Relaxed crystal structures

La2Pd4Al5 (Fmmm), relaxed in r2SCAN:
{"group": "Fmmm", "cell": {"a": 5.526, "b": 9.638, "c": 16.089}, "sites": [["La", "8i", 0, 0, 0.3691], ["Pd", "16m", 0, 0.1588, 0.1311], ["Al", "4a", 0, 0, 0], ["Al", "8e", 0.25, 0.25, 0], ["Al", "8f", 0.25, 0.25, 0.25]]}

PdBe4Al (F-43m), relaxed in r2SCAN:
{"group": "F-43m", "cell": {"a": 6.188}, "sites": [["Pd", "4a", 0, 0, 0], ["Al", "4c", 0.25, 0.25, 0.25], ["Be", "16e", 0.6256, 0.6256, 0.6256]]}

PdBe4B (R3m), relaxed in r2SCAN:
{"group": "R3m", "cell": {"a": 4.233, "c": 9.813}, "sites": [["Pd", "3a", 0, 0, 0], ["Be", "3a", 0, 0, 0.2502], ["B", "3a", 0, 0, 0.6229], ["Be", "9b", 0.1661, 0.8339, 0.4551]]}

PdCuBe4 (F-43m), relaxed in r2SCAN:
{"group": "F-43m", "cell": {"a": 6.082}, "sites": [["Pd", "4a", 0, 0, 0], ["Cu", "4c", 0.25, 0.25, 0.25], ["Be", "16e", 0.6246, 0.6246, 0.6246]]}

Li3Pd4Be16Al (P-43m), relaxed in r2SCAN:
{"group": "P-43m", "cell": {"a": 6.127}, "sites": [["Al", "1a", 0, 0, 0], ["Li", "3c", 0, 0.5, 0.5], ["Pd", "4e", 0.2476, 0.2476, 0.2476], ["Be", "4e", 0.6242, 0.6242, 0.6242], ["Be", "12i", 0.1258, 0.1258, 0.6228]]}

Li2Pd2Be7B (R3m), relaxed in r2SCAN:
{"group": "R3m", "cell": {"a": 4.306, "c": 20.5}, "sites": [["Pd", "3a", 0, 0, 0], ["Pd", "3a", 0, 0, 0.5011], ["Li", "3a", 0, 0, 0.1259], ["Li", "3a", 0, 0, 0.6259], ["B", "3a", 0, 0, 0.3123], ["Be", "3a", 0, 0, 0.8126], ["Be", "9b", 0.8348, 0.1652, 0.232], ["Be", "9b", 0.8303, 0.1697, 0.7259]]}

Li3Pd4Be16Si (P-43m), relaxed in r2SCAN:
{"group": "P-43m", "cell": {"a": 6.102}, "sites": [["Si", "1a", 0, 0, 0], ["Li", "3c", 0, 0.5, 0.5], ["Pd", "4e", 0.2443, 0.2443, 0.2443], ["Be", "4e", 0.6242, 0.6242, 0.6242], ["Be", "12i", 0.1254, 0.1254, 0.6233]]}

Li3MgPd4Be16 (P-43m), relaxed in r2SCAN:
{"group": "P-43m", "cell": {"a": 6.165}, "sites": [["Mg", "1a", 0, 0, 0], ["Li", "3c", 0, 0.5, 0.5], ["Pd", "4e", 0.2515, 0.2515, 0.2515], ["Be", "4e", 0.6236, 0.6236, 0.6236], ["Be", "12i", 0.127, 0.127, 0.62]]}

Li3Pd4Be16Al (R3m), relaxed in r2SCAN:
{"group": "R3m", "cell": {"a": 8.729, "c": 10.608}, "sites": [["Pd", "3a", 0, 0, 0], ["Li", "9b", 0.168, 0.832, 0.3246], ["Al", "3a", 0, 0, 0.2433], ["Pd", "9b", 0.1626, 0.8374, 0.5718], ["Be", "3a", 0, 0, 0.6175], ["Be", "9b", 0.9162, 0.0838, 0.4533], ["Be", "9b", 0.829, 0.171, 0.2818], ["Be", "9b", 0.0817, 0.9183, 0.7866], ["Be", "18c", 0.6637, 0.0797, 0.4454]]}

Li3Pd4Be16Al (R3m), relaxed in r2SCAN:
{"group": "R3m", "cell": {"a": 8.667, "c": 10.759}, "sites": [["Be", "3a", 0, 0, 0], ["Li", "9b", 0.1643, 0.8357, 0.3317], ["Pd", "3a", 0, 0, 0.2415], ["Pd", "9b", 0.1705, 0.8295, 0.5839], ["Al", "3a", 0, 0, 0.623], ["Be", "9b", 0.9155, 0.0845, 0.4461], ["Be", "9b", 0.8322, 0.1678, 0.2894], ["Be", "9b", 0.0838, 0.9162, 0.8017], ["Be", "18c", 0.6653, 0.0844, 0.4552]]}

Li3Pd4Be16Al (I-42m), relaxed in r2SCAN:
{"group": "I-42m", "cell": {"a": 6.125, "c": 12.26}, "sites": [["Al", "2a", 0, 0, 0], ["Li", "2b", 0, 0, 0.5], ["Li", "4d", 0, 0.5, 0.25], ["Pd", "8i", 0.2473, 0.2473, 0.1238], ["Be", "8i", 0.1239, 0.1239, 0.3128], ["Be", "8i", 0.126, 0.126, 0.8105], ["Be", "16j", 0.1255, 0.623, 0.0628]]}
